Relaxed structures from a DFT study of As on Al's site in Al7BN8 (Cm)

They can include metastable forms and reference structures, such as a clean host or a free molecule. Learned potentials proposed many of the starting structures, and made any amorphous part.

A periodic cell (Al41AsB6N48, charge -3, net moment 1 μB), relaxed in DD-RSH-CAM:
96
Lattice="9.7657 0 0.0055 4.8829 -9.1373 0.0027 -0.0177 0 -10.5579" pbc="T T T"
Al 9.752 -6.167 -10.493
Al 4.98 -6.138 -10.511
Al 4.854 -3.066 -10.544
N 8.006 -3.061 -10.524
Al 9.879 -3.073 -10.52
Al 5.089 -0.007 -10.528
Al 12.528 -7.603 -9.65
Al 7.36 -1.584 -9.65
N 4.765 -7.721 -9.615
N 10.604 -7.655 -9.643
Al 2.463 -4.597 -9.644
N 5.488 -4.566 -9.638
Al 7.39 -4.601 -9.631
N 10.363 -4.601 -9.619
N 5.499 -1.593 -9.618
N 10.391 -1.516 -9.637
Al 2.513 -1.439 -9.642
As 7.621 -7.128 -9.353
Al 9.83 -7.629 -7.915
Al 4.96 -4.595 -7.862
Al 9.792 -4.581 -7.86
Al 4.95 -1.52 -7.851
Al 9.846 -1.528 -7.859
Al 4.925 -7.613 -7.83
N 3.039 -4.697 -7.798
N 7.931 -1.597 -7.81
N 3.039 -1.439 -7.776
N 12.764 -7.443 -7.65
N 7.89 -4.32 -7.734
N 7.995 -7.911 -7.43
Al 12.251 -9.117 -6.958
N 5.541 -6.097 -6.978
Al 7.397 -6.107 -7.045
N 10.573 -6.091 -6.997
B 12.194 -6.14 -6.967
Al 2.489 -3.07 -6.988
N 10.414 -3.057 -6.993
N 5.69 -3.046 -7
B 7.341 -3.039 -6.991
N 0.816 -0.019 -6.981
N 5.548 -0.024 -6.985
B 2.478 -0.023 -6.893
N 7.851 -3.02 -5.408
Al 4.867 -6.101 -5.275
N 7.992 -6.075 -5.265
Al 9.865 -6.106 -5.264
N 12.736 -6.091 -5.349
N 3.108 -3.066 -5.25
Al 4.983 -3.05 -5.259
Al 9.748 -3.06 -5.282
N 2.963 -0.075 -5.286
Al 4.856 -0.011 -5.286
Al 0.116 -0.017 -5.245
N 8.004 -0.012 -5.226
N 5.49 -7.601 -4.357
Al 7.375 -7.59 -4.382
N 10.369 -7.65 -4.364
N 5.473 -4.594 -4.36
Al 7.353 -4.58 -4.42
N 10.366 -4.556 -4.356
Al 2.477 -4.55 -4.355
Al 7.357 -1.502 -4.361
Al 12.252 -7.652 -4.347
Al 2.472 -1.599 -4.321
N 10.358 -1.573 -4.343
N 5.478 -1.516 -4.348
Al 4.961 -7.632 -2.57
Al 9.836 -7.617 -2.578
N 7.924 -7.492 -2.568
Al 4.945 -4.571 -2.57
N 7.907 -4.632 -2.636
Al 9.816 -4.606 -2.569
Al 4.931 -1.551 -2.564
Al 9.836 -1.53 -2.566
N 12.817 -7.744 -2.526
N 3.031 -4.437 -2.53
N 3.017 -1.684 -2.508
N 7.919 -1.432 -2.543
B 7.364 -6.024 -1.79
N 5.714 -0.027 -1.773
Al 7.407 -9.111 -1.666
N 5.7 -6.098 -1.742
N 10.431 -6.115 -1.724
Al 12.254 -6.096 -1.707
N 5.54 -3.06 -1.707
Al 7.385 -3.068 -1.695
N 10.58 -3.065 -1.724
B 2.455 -3.045 -1.7
B 7.326 -0.077 -1.716
N 0.676 -0.014 -1.72
N 7.96 -5.858 -0.44
N 7.827 -0.13 -0.233
N 2.975 -3.047 -0.119
N 12.876 -6.005 -0.025
N 3.27 -0.085 -0.037
Al 9.707 -0.07 -0.023

A periodic cell (Al41AsB6N48, charge -4), relaxed in DD-RSH-CAM:
96
Lattice="9.7657 0 0.0055 4.8829 -9.1373 0.0027 -0.0177 0 -10.5579" pbc="T T T"
Al 9.693 -6.179 -10.457
Al 4.992 -6.091 -10.463
Al 9.882 -3.065 -10.496
Al 4.837 -3.011 -10.515
N 8.016 -2.996 -10.472
Al 5.123 -0.014 -10.525
Al 2.541 -1.474 -9.669
N 4.8 -7.688 -9.591
N 10.632 -7.657 -9.623
Al 12.549 -7.597 -9.633
Al 2.456 -4.613 -9.633
N 10.358 -4.598 -9.597
N 5.468 -4.51 -9.599
N 5.557 -1.578 -9.576
Al 7.396 -1.533 -9.598
N 10.416 -1.504 -9.622
Al 7.375 -4.537 -9.538
As 7.651 -7.039 -9.342
Al 9.851 -7.618 -7.906
Al 4.942 -7.582 -7.806
N 3.037 -4.695 -7.78
Al 4.956 -4.559 -7.828
Al 9.794 -4.557 -7.839
N 3.057 -1.456 -7.808
Al 4.962 -1.496 -7.839
N 7.961 -1.549 -7.766
Al 9.872 -1.502 -7.843
N 7.9 -4.246 -7.673
N 12.783 -7.421 -7.626
N 8.014 -7.874 -7.432
Al 7.409 -6.075 -7.063
N 5.711 -9.129 -6.974
N 5.55 -6.062 -6.954
N 10.583 -6.067 -6.982
B 12.211 -6.113 -6.959
Al 2.497 -3.059 -6.99
N 5.695 -3.01 -6.963
N 10.423 -3.034 -6.967
N 5.563 -0.005 -6.962
Al 12.264 -9.085 -6.928
B 7.358 -2.995 -6.944
B 2.506 -0.004 -6.911
N 7.852 -2.983 -5.365
N 2.974 -0.108 -5.387
Al 9.751 -9.12 -5.26
Al 4.886 -6.075 -5.254
N 12.759 -6.062 -5.34
N 3.107 -3.069 -5.253
Al 9.749 -3.039 -5.257
Al 5.019 -9.133 -5.231
N 12.912 -9.129 -5.199
N 7.999 -6.063 -5.247
Al 9.875 -6.096 -5.249
Al 4.977 -3.015 -5.235
Al 7.421 -7.651 -4.426
N 10.448 -7.624 -4.383
Al 7.339 -4.561 -4.42
N 5.527 -7.577 -4.349
Al 12.305 -7.618 -4.331
N 5.465 -4.56 -4.338
Al 2.463 -4.541 -4.344
N 10.346 -4.542 -4.324
Al 2.485 -1.592 -4.335
N 10.372 -1.55 -4.333
N 5.472 -1.486 -4.311
Al 7.357 -1.464 -4.322
N 8.102 -7.966 -2.793
Al 9.872 -7.689 -2.602
Al 4.893 -4.498 -2.562
N 7.856 -4.528 -2.621
N 12.89 -7.695 -2.516
Al 5.047 -7.589 -2.549
Al 9.789 -4.616 -2.526
N 3 -4.471 -2.519
N 2.985 -1.812 -2.534
Al 4.894 -1.499 -2.518
Al 9.869 -1.513 -2.548
N 7.959 -1.39 -2.519
N 5.816 -0.025 -1.754
N 5.594 -9.132 -1.698
N 10.387 -6.15 -1.707
Al 12.231 -6.114 -1.683
N 5.723 -5.976 -1.714
B 2.449 -3.086 -1.715
N 10.557 -3.076 -1.708
N 5.532 -3.013 -1.679
Al 2.57 -0.1 -1.709
B 7.374 -0.072 -1.684
B 7.208 -5.521 -1.627
Al 7.38 -2.953 -1.636
N 7.93 -5.614 -0.449
N 3.389 -0.31 -0.161
N 7.886 -0.105 -0.205
N 2.96 -3.106 -0.114
N 12.887 -6.011 -0.013
Al 9.761 -0.042 0
